Relaxed structures from a DFT study of an O vacancy near the interface of amorphous Al2O3 on amorphous InGa3Zn2O8

They can include metastable forms and reference structures, such as a clean host or a free molecule. Learned potentials proposed many of the starting structures, and made any amorphous part.

A periodic cell (Al104Ga60In20O315Zn40, charge +1, net moment 1 μB), relaxed in HSE06:
539
Lattice="11 11 0 -11 11 0 0 0 25.3497" pbc="T T T"
Ga -2.627 3.949 0.235
O -3.145 9.381 0.214
O 7.862 9.365 0.247
Ga -2.636 14.918 0.212
O 0.266 9.917 0.262
O 0.279 20.899 0.315
In 2.527 3.893 0.419
In 2.538 14.913 0.382
O -5.397 7.207 0.719
O 5.6 7.186 0.691
Zn -3.507 11.315 0.686
Zn 7.531 11.3 0.71
Zn -7.413 11.675 0.668
Zn 3.587 11.708 0.666
Ga -1.425 9.119 0.9
Ga -5.465 16.236 0.95
Ga 5.546 16.252 0.941
Ga 3.451 7.337 0.96
Ga 3.45 18.34 0.989
Ga -1.421 20.082 0.952
O 3.678 5.47 1.114
O -2.079 16.481 1.134
O 3.689 16.468 1.138
O -2.053 5.494 1.21
O 1.514 7.736 1.169
O -5.221 14.186 1.207
O 5.799 14.189 1.203
In -0.051 17.185 1.221
O 1.515 18.696 1.18
In -0.007 6.202 1.258
O -2.035 2.894 1.646
O -1.988 13.853 1.583
Zn -0.042 13.905 1.645
Zn -0.09 2.881 1.685
O 0.35 12.009 1.728
O -8.029 13.296 1.679
O 2.953 13.331 1.671
O 0.31 1 1.796
O -7.714 10.122 1.756
O 3.259 10.173 1.764
Zn -9.545 9.631 1.91
Zn 1.423 9.726 1.873
O -2.035 10.574 2.141
O 8.986 10.518 2.203
O -4.756 11.353 2.185
O 6.272 11.359 2.198
O -1.141 7.845 2.304
O -1.144 18.769 2.327
O 0.736 4.476 2.356
O 0.711 15.516 2.374
Ga -4.965 13.099 2.629
Ga 6.075 13.105 2.623
O 3.925 7.843 2.727
O -5.019 5.52 2.786
Zn -2.688 6.533 2.759
O -7.07 7.834 2.775
O -5.03 16.509 2.789
Zn -2.735 17.386 2.767
O 7.212 7.979 3.087
O -3.792 8.062 3.087
Ga -0.726 11.434 3.117
Zn -2.447 3.874 3.21
Ga 10.326 11.315 3.205
Ga -5.392 7.29 3.332
Ga 5.579 7.278 3.335
Zn -2.299 14.658 3.265
Ga 2.809 13.036 3.45
Ga -7.133 9.913 3.465
Ga 3.818 9.907 3.468
In 7.233 9.978 3.456
In -3.719 10.058 3.476
Ga -8.176 13.022 3.461
O 0.355 9.88 3.588
O 0.402 20.765 3.603
O 0.884 6.737 3.843
O 4.654 13.55 3.837
Ga -0.301 8.128 3.931
O -3.694 13.426 3.909
O -6.346 13.509 3.892
O 7.362 13.475 3.898
Zn -6.23 15.547 3.91
Zn 4.709 15.589 3.852
O 0.945 17.756 3.946
Ga -0.337 19.054 3.973
Ga 1.286 4.799 4.085
O -8.152 11.36 4.145
Ga 1.253 15.862 4.104
Zn 2.747 7.146 4.194
O 2.85 11.392 4.176
O -2.389 5.357 4.346
O -0.99 12.859 4.305
O -2.346 16.216 4.309
Zn 2.783 18.193 4.298
O 5.369 9.738 4.409
O -5.58 9.844 4.434
O 1.815 2.991 4.59
O 3.111 5.264 4.594
O 1.779 14.012 4.579
O -0.861 1.467 4.671
O 3.104 16.275 4.691
O 2.883 8.908 4.986
O 8.396 10.609 5.035
O -2.403 10.704 4.979
O -8.001 8.939 5.073
Zn 1.561 10.364 5.125
O 5.127 7.208 5.163
O -5.789 7.267 5.18
Zn -9.368 10.325 5.154
Ga 8.273 12.512 5.206
Ga -2.712 12.551 5.223
O -1.024 8.057 5.596
Ga -5.613 13.415 5.64
Ga 5.392 13.491 5.571
O 5.787 15.292 5.593
O -1.114 18.917 5.601
O -5.147 15.208 5.657
O 0.603 4.839 5.844
Zn -0.342 13.973 5.897
O 0.534 15.749 5.872
Ga 4.505 8.797 5.959
Ga -6.332 8.902 5.977
O 6.551 12.184 6.045
In -3.363 5.083 6.186
O -4.364 12.186 6.16
In -3.235 15.995 6.212
Zn 4.717 5.818 6.382
Zn 4.698 16.908 6.395
O -2.474 2.918 6.513
Zn -0.23 6.502 6.524
O -2.26 13.872 6.521
In 2.409 14.859 6.542
O 0.335 21.234 6.52
Zn -0.246 1.075 6.625
In 2.349 3.739 6.555
Zn -0.773 3.812 6.67
In 9.072 9.487 6.667
In -1.872 9.617 6.71
O 0.559 10.312 6.728
Zn -0.248 17.396 6.655
O -7.045 13.328 6.82
O 3.996 13.449 6.771
O 4.47 10.392 6.98
O -6.398 10.447 7.108
Ga 6.225 10.828 7.25
O -3.892 9.156 7.256
O -1.692 5.459 7.384
O 7.138 9.262 7.414
Ga -4.608 10.834 7.428
O 0.658 2.586 7.484
O 1.311 7.113 7.512
O 0.929 13.495 7.468
O -1.836 16.74 7.469
O -4.712 6.014 7.611
O -4.75 17.009 7.622
O 1.229 18.295 7.611
O 3.558 5.032 7.709
O -6.774 8.002 7.805
O 4.176 8.022 7.782
Ga 0.848 8.794 7.84
Zn 1.472 11.629 7.796
O 3.567 16.129 7.751
Ga 0.864 20.028 7.845
O 9.178 11.503 7.891
O -2.19 11.26 8.123
O -0.918 8.814 8.459
Ga -6.649 12.747 8.529
Ga 4.425 12.903 8.469
In -2.975 13.248 8.513
In 7.977 13.217 8.548
O -8.817 9.996 8.644
O -0.904 20.091 8.615
Zn 2.855 6.657 8.695
Ga -7.029 9.638 8.713
Ga 3.837 9.752 8.69
O 6.102 12.114 8.653
Zn 2.788 17.699 8.712
In -4.776 7.785 8.799
In 6.137 7.794 8.805
O -4.875 12.142 8.758
O 3.135 11.719 8.887
Ga -5.588 15.793 8.902
Ga 5.41 15.831 8.947
O 2.017 9.527 8.98
O -3.916 4.019 9.07
O -3.891 15.015 9.056
Ga 0.351 13.768 9.242
Zn -2.25 16.183 9.248
Ga 0.343 2.678 9.337
Zn -2.244 5.153 9.277
O -1.391 3.234 9.565
O -6.522 14.246 9.62
O -1.366 14.244 9.559
O 4.461 14.299 9.646
O -5.462 9.624 9.718
O 5.407 9.631 9.694
Ga 9.65 10.887 9.711
O 0.245 11.889 9.703
O 1.605 3.923 9.844
Ga -1.421 10.975 9.83
O 4.847 6.253 9.945
O -3.15 7.167 9.914
O 1.593 14.982 9.86
O 0.193 0.92 9.955
O -6.11 6.303 9.965
Ga -1.465 7.899 9.951
O -3.208 18.28 9.95
Ga -1.508 18.949 9.988
Zn -9.061 11.135 10.197
O -0.844 6.232 10.31
O -0.896 17.275 10.329
Zn 1.93 11.067 10.394
O 8.208 11.931 10.443
Zn -4.672 11.245 10.605
Zn 6.281 11.165 10.552
O -2.776 12.038 10.605
O 2.105 17.946 10.633
O 2.172 6.873 10.67
Ga 3.099 3.344 10.814
Ga 3.063 14.361 10.842
O -1.223 9.478 10.987
O -1.246 20.482 11.061
In 0.758 5.367 11.21
O -8.055 9.796 11.184
In 0.72 16.424 11.221
O 2.967 9.8 11.37
O -8.535 12.702 11.42
O 2.438 12.759 11.516
In -1.834 2.531 11.681
Ga 4.389 6.365 11.742
In -1.83 13.628 11.708
Zn -3.172 6.279 11.779
Zn -3.206 17.314 11.759
Ga 4.437 17.383 11.762
Ga 2.202 8.272 11.916
Ga 2.189 19.315 11.91
O 3.556 4.641 12.043
O 5.33 12 12.048
O 3.568 15.682 12.04
O 0.007 3.485 12.052
O -2.781 4.426 12.124
O -5.676 12.004 12.081
O -0.015 14.579 12.082
O -2.812 15.468 12.153
O -4.919 6.933 12.396
O 6.037 6.934 12.383
Zn -7.33 11.118 12.445
Zn 3.705 11.119 12.562
Ga 1.069 1.498 12.738
O -0.713 1.034 12.846
O -0.687 12.076 12.82
Ga 1.092 12.532 12.82
O -2.498 7.846 12.931
Ga -1.136 9.098 12.852
Ga -1.163 20.099 12.893
O -7.489 7.511 12.966
O 3.485 7.453 13.002
O 0.619 8.297 12.981
O -2.52 18.83 12.988
O 0.636 19.337 13.009
O 0.645 5.613 13.293
O 0.682 16.665 13.312
Ga -4.8 12.847 13.424
Ga 6.188 12.845 13.399
Ga 6.717 8.235 13.547
Ga -4.245 8.252 13.541
O -9.005 11.017 13.456
O 1.994 11.062 13.534
O -2.954 13.107 13.623
O 8.03 13.077 13.576
O -4.996 14.654 13.689
O 6.009 14.657 13.668
Al 0.168 4.014 13.84
Al -3.153 4.065 13.815
O -4.398 10.043 13.788
O 6.554 10.03 13.789
Zn -6.861 15.136 13.778
Al -3.168 15.091 13.843
Zn 4.138 15.137 13.773
Al 0.164 15.08 13.857
O 1.396 2.735 14.007
O 1.387 13.808 14.043
Al 0.712 7.035 14.271
Al 0.734 18.08 14.297
O -1.27 10.025 14.429
O 9.721 10.009 14.482
O -1.458 3.97 14.579
Ga 9.461 11.927 14.598
Ga -1.535 11.95 14.58
O -1.456 15.038 14.601
O -3.469 5.601 14.771
Al -7.222 7.511 14.82
Al 3.749 7.494 14.843
O -3.497 16.603 14.806
O 4.216 5.699 15.03
O 4.237 16.716 15.003
O -5.195 7.615 15.087
O 5.786 7.607 15.106
O -7.574 9.31 15.085
O 3.405 9.301 15.103
Al -8.948 10.467 15.113
O -5.449 12.356 15.133
O 5.523 12.358 15.111
Al 2.051 10.481 15.17
O 2.099 6.795 15.271
O -0.655 7.285 15.318
Al -4.484 10.843 15.327
Al 6.484 10.839 15.323
O 2.134 17.825 15.275
O -0.64 18.28 15.343
O 3.328 3.421 15.508
O 3.337 14.446 15.515
Al -5.086 5.788 15.609
Al -5.112 16.792 15.644
Al -2.214 6.499 15.738
Al -2.205 17.492 15.728
Al 1.526 2.494 15.794
O 0.852 4.272 15.814
Al 1.517 13.528 15.822
O -0.418 1.893 15.885
Al 2.55 5.118 15.852
Al -1.011 9.002 15.932
O -2.894 11.38 15.917
O 8.072 11.391 15.905
O -0.422 12.923 15.872
O 0.864 15.312 15.869
Al 2.569 16.144 15.858
O 0.71 9.668 16.042
O -8.656 11.939 16.028
Al -1.002 19.985 15.982
O 0.742 20.64 16.023
O -2.693 8.228 16.088
O 2.341 11.973 16.054
O -2.692 19.208 16.106
Al -6.163 13.699 16.17
Al 4.836 13.703 16.169
Al -1.126 3.558 16.369
Al -1.138 14.575 16.384
O -5.209 9.802 16.521
O 5.778 9.795 16.529
O -5.138 15.127 16.493
O 5.879 15.129 16.468
Al -4.362 8.215 16.739
Al 6.643 8.213 16.748
Al 4.112 9.347 16.748
Al -6.876 9.364 16.73
O -1.935 5.179 16.916
O -1.948 16.192 16.938
O -2.822 2.873 16.965
O 4.085 7.632 17.002
O -6.879 7.651 17.006
O -2.831 13.883 16.962
O -4.229 6.375 17.156
O -4.26 17.374 17.189
Al -3.603 4.423 17.354
Al -3.614 15.432 17.368
Al -2.938 12.221 17.48
Al 8.053 12.213 17.478
O 2.636 5.289 17.597
O -8.021 10.201 17.646
O 2.955 10.206 17.635
O 2.663 16.315 17.602
O 1.645 2.569 17.749
O -6.597 12.945 17.662
O 4.411 12.958 17.668
Al 1.204 9.636 17.775
O 1.644 13.588 17.768
Al 1.233 20.629 17.753
Al -8.218 12.028 17.904
Al 2.781 12.039 17.913
Al 2.924 6.962 18.14
O -0.716 9.135 18.114
Al 2.955 17.985 18.145
O -0.718 20.126 18.078
O -0.562 3.484 18.184
O 1.482 7.967 18.227
O -0.576 14.489 18.193
O 1.495 18.969 18.238
O -4.364 11.623 18.334
O 6.633 11.619 18.337
Al 1.291 15.352 18.342
Al 1.28 4.329 18.36
Al 0.031 1.806 18.507
O -4.068 8.533 18.466
O 6.932 8.536 18.477
O -1.533 11.838 18.482
O 9.467 11.822 18.466
Al 0.03 12.825 18.532
O 0.225 5.74 18.601
O -10 11.215 18.566
O 0.998 11.233 18.58
O 0.222 16.744 18.599
Al -1.434 5.071 18.944
Al -3.651 6.834 18.927
Al -0.156 7.451 18.949
Al -3.654 17.835 18.94
Al -1.437 16.076 18.954
Al -0.148 18.448 18.958
O -3.39 4.792 19.074
O -1.905 6.873 19.061
O -3.394 15.794 19.09
O -1.906 17.88 19.084
Al -5.768 12.561 19.211
Al 5.242 12.56 19.216
Al -1.441 10.271 19.342
Al 9.564 10.259 19.329
Al -4.525 10.067 19.383
Al 6.474 10.063 19.399
O -6.179 9.365 19.649
O 4.807 9.367 19.634
O -7.506 11.944 19.663
O 3.503 11.944 19.664
O 3.547 6.791 19.763
O 3.57 17.804 19.769
O 1.971 4.244 20.079
O -4.933 6.446 20.094
O 6.051 6.445 20.096
O -4.947 13.92 20.132
O 6.07 13.919 20.14
O 1.994 15.26 20.065
O 0.576 1.905 20.225
O -2.938 10.089 20.216
O 8.073 10.093 20.215
O 0.584 12.92 20.244
Al -9.912 11.16 20.463
Al 1.083 11.171 20.473
Al -4.77 15.707 20.53
Al 6.251 15.707 20.53
Al -5.99 7.843 20.63
Al 4.995 7.841 20.617
O -8.796 9.754 20.596
O 2.192 9.757 20.588
O -5.192 11.471 20.624
O 5.822 11.473 20.63
O -1.123 4.716 20.67
O 0.273 7.52 20.67
Al -7.121 10.484 20.672
Al 3.871 10.477 20.669
O -1.123 15.715 20.681
O 0.282 18.511 20.678
Al 3.027 5.498 20.821
O -0.465 10.352 20.772
Al 3.046 16.509 20.82
O -0.454 21.326 20.757
Al 1.416 14.05 21.241
Al 1.379 3.032 21.252
O 4.451 4.601 21.394
O 4.47 15.611 21.397
Al 0.123 5.853 21.515
Al 1.814 8.163 21.524
Al -4.342 12.826 21.481
Al 6.681 12.827 21.486
Al 0.14 16.839 21.533
Al 1.824 19.162 21.531
O -4.651 8.602 21.602
O 6.339 8.622 21.572
O 1.876 6.255 21.916
O -7.311 8.202 21.879
O 3.678 8.204 21.866
Al -3.296 9.59 21.883
Al 7.709 9.583 21.876
O 1.898 17.265 21.919
O -3.714 4.886 22.039
O -2.667 13.359 21.968
O 8.355 13.355 21.996
O -3.729 15.888 22.034
Al -2.048 15.219 22.137
Al -2.017 4.233 22.157
O -9.91 11.419 22.261
O 1.102 11.419 22.269
O -8.242 13.456 22.264
O 2.788 13.456 22.254
O 0.466 3.964 22.404
O 0.525 15.002 22.388
O -7.002 10.945 22.482
O 4.008 10.937 22.476
Al -0.282 10.196 22.584
Al -0.278 21.186 22.581
O -1.81 9.076 22.715
Al -6.789 14.387 22.66
Al 4.237 14.39 22.657
O -1.809 20.065 22.708
O -1.136 6.055 22.751
O -3.803 11.116 22.843
O 7.206 11.104 22.849
O -5.299 13.453 22.844
O -1.115 17.044 22.777
O 5.724 13.454 22.851
O 0.903 8.842 23.029
Al -8.443 11.826 23.043
Al 2.576 11.829 23.035
O 0.91 19.842 23.041
Al -4.335 5.783 23.442
O -5.904 6.413 23.448
O 5.087 6.413 23.41
Al -4.348 16.777 23.443
Al -1.668 7.492 23.54
Al -6.706 7.928 23.48
Al 4.297 7.93 23.466
Al -5.536 10.825 23.51
Al 5.471 10.819 23.51
Al -2.474 12.381 23.458
Al 8.531 12.35 23.471
Al -1.667 18.486 23.544
O -0.97 11.498 23.863
O 10.033 11.469 23.885
O -1.675 14.771 23.928
O -1.677 3.812 23.969
O -3.334 7.126 24.042
O -3.339 18.123 24.029
Al 0.089 3.959 24.086
O -5.539 9.164 24.134
O 5.471 9.157 24.129
Al 0.089 14.985 24.053
O -6.899 14.482 24.421
O 4.127 14.494 24.417
O -8.033 8.038 24.642
O 2.965 8.04 24.622
O -8.861 11.556 24.699
O 2.155 11.566 24.688
O -4.292 4.608 24.841
Al 1.127 8.403 24.77
Al -5.241 13.602 24.768
Al 5.779 13.59 24.772
O -4.315 15.586 24.825
Al 1.13 19.399 24.784
O -5.821 11.866 24.905
O 5.18 11.865 24.901
O -3.421 12.926 24.863
O 7.599 12.907 24.882
O 0.966 5.145 25.029
O -0.655 7.714 24.984
O 0.968 16.159 25.013
O -0.658 18.72 24.99
O 0.541 2.586 25.102
Al -4.355 8.206 25.05
Al 6.653 8.197 25.055
O 0.574 13.613 25.055
Al 0.442 11.774 25.204
Al 0.435 0.746 25.255
